Relaxed crystal structures

W7Fe8RuSi8 (F-43m), relaxed in r2SCAN:
{"group": "F-43m", "cell": {"a": 11.005}, "sites": [["Ru", "4a", 0, 0, 0], ["W", "4b", 0.5, 0.5, 0.5], ["W", "24g", -0.0003, 0.25, 0.25], ["Fe", "16e", 0.1243, 0.1243, 0.1243], ["Fe", "16e", 0.6253, 0.6253, 0.6253], ["Si", "4c", 0.25, 0.25, 0.25], ["Si", "4d", 0.75, 0.75, 0.75], ["Si", "24f", 0.2508, 0, 0]]}
